Relaxed structures: Zn0.1875Cd0.8125Se/Zn0.375Cd0.25Mg0.375S0.1875Se0.8125 on InP(001)

Each layer is strained to the substrate's lattice, and an alloy is one quasirandom cell.

Bulk Zn0.375Cd0.25Mg0.375S0.1875Se0.8125, strained in its (001) plane (4 Cd, 6 Mg, 3 S, 13 Se and 6 Zn atoms), relaxed in r2SCAN+rVV10:
32
Lattice="8.3226 0 0 0 8.3226 0 0 0 11.4553" pbc="T T T"
Mg 8.296 0 0.738
Mg 0.055 4.161 0.678
Cd 4.117 4.163 0.699
Zn 4.184 0.021 0.763
S 6.178 0.059 2.044
Se 2.135 0.014 2.144
Se 6.307 4.084 2.167
Se 2.016 4.15 2.298
Mg 6.274 1.967 3.627
Cd 6.206 6.317 3.572
Mg 2.024 2.023 3.715
Mg 2.082 6.298 3.659
S 8.298 1.979 5.065
Se 4.164 2.063 5.115
Se 0.02 6.324 5.129
Se 4.117 6.261 5.182
Mg 0.054 4.067 6.394
Zn 4.19 0.025 6.508
Zn 8.29 0.071 6.452
Zn 4.13 4.14 6.463
S 6.254 0.022 7.654
Se 6.205 4.153 7.729
Se 2.066 0.02 7.835
Se 2.145 4.155 7.932
Cd 6.234 2.009 9.229
Zn 2.1 6.293 9.246
Cd 6.242 6.328 9.194
Zn 2.101 2.043 9.253
Se 4.068 1.956 10.715
Se 0.106 2.06 10.685
Se 0.1 6.264 10.682
Se 4.081 6.383 10.717

A superlattice of the two layers (26 Cd, 11 Mg, 5 S, 43 Se and 11 Zn atoms), relaxed in r2SCAN:
96
Lattice="8.3226 0 0 0 8.3226 0 0 0 35.8538" pbc="T T T"
Cd 8.3 4.085 0.681
Zn 8.301 0.084 0.768
Cd 4.154 0.025 0.912
Cd 4.178 4.134 0.855
Se 1.91 0.028 2.289
Se 6.386 0.021 2.301
Se 2.018 4.142 2.347
Se 6.299 4.148 2.382
Cd 1.967 6.26 3.9
Cd 6.336 6.268 3.928
Cd 1.979 2.067 3.955
Cd 6.326 2.058 3.967
Se 4.15 2.076 5.425
Se 4.145 6.249 5.379
Se 8.317 2.079 5.693
Se 8.321 6.24 5.668
Cd 4.15 4.177 7.002
Zn 8.311 4.166 7.025
Cd 4.15 8.308 7.001
Zn 8.312 8.312 7.018
Se 1.956 4.162 8.478
Se 6.344 4.162 8.478
Se 1.961 8.317 8.459
Se 6.341 8.316 8.461
Cd 1.998 2.066 10.077
Cd 6.314 2.068 10.08
Cd 6.312 6.248 10.083
Cd 1.998 6.25 10.08
Se 4.155 2.089 11.578
Se 4.154 6.228 11.577
Se 8.32 1.982 11.792
Se 8.319 6.328 11.788
Cd 4.15 4.16 13.196
Cd 4.159 8.319 13.171
Zn 8.318 8.312 13.223
Cd 0.013 4.158 13.287
Se 1.981 8.307 14.661
Se 6.336 8.314 14.659
Se 6.209 4.166 14.824
Se 2.116 4.169 14.861
Cd 2.073 2.003 16.348
Cd 6.257 2.025 16.333
Cd 2.087 6.314 16.389
Cd 6.247 6.295 16.356
Se 4.173 1.936 17.934
Se 8.32 2.058 17.953
Se 8.314 6.261 17.979
Se 4.183 6.381 17.992
Cd 4.154 4.136 19.386
Mg 0.009 4.152 19.389
Zn 4.24 0.027 19.466
Mg 8.252 0.008 19.454
Se 2.143 0.02 20.786
S 6.187 0.071 20.799
Se 2.021 4.138 20.941
Se 6.304 4.075 20.907
Mg 2.108 6.293 22.285
Cd 6.224 6.315 22.291
Mg 2.034 2.018 22.365
Mg 6.282 1.974 22.358
S 0.005 1.993 23.743
Se 4.151 2.063 23.789
Se 0.068 6.333 23.79
Se 4.106 6.261 23.848
Zn 8.306 0.077 25.119
Mg 0.065 4.089 25.053
Zn 4.126 4.141 25.129
Zn 4.188 0.023 25.173
S 6.26 0.021 26.303
Se 6.213 4.16 26.372
Se 2.076 0.022 26.502
Se 2.146 4.159 26.592
Cd 6.24 6.328 27.844
Zn 2.108 2.049 27.908
Cd 6.232 2.013 27.869
Zn 2.107 6.294 27.9
Se 0.106 2.064 29.314
Se 0.102 6.268 29.318
Se 4.073 1.967 29.363
Se 4.084 6.373 29.372
Mg 0.044 4.163 30.738
Zn 4.175 0.024 30.85
Mg 8.304 0.007 30.802
Cd 4.112 4.162 30.825
S 6.195 0.072 32.09
Se 2.121 0.014 32.225
Se 6.329 4.082 32.247
Se 1.979 4.141 32.379
Cd 6.249 6.338 33.607
Mg 6.302 1.955 33.679
Mg 2.071 6.288 33.723
Mg 2.003 2.021 33.796
Se 4.186 2.058 35.097
S 8.282 1.924 35.157
Se 4.14 6.258 35.167
Se 0.018 6.389 35.221
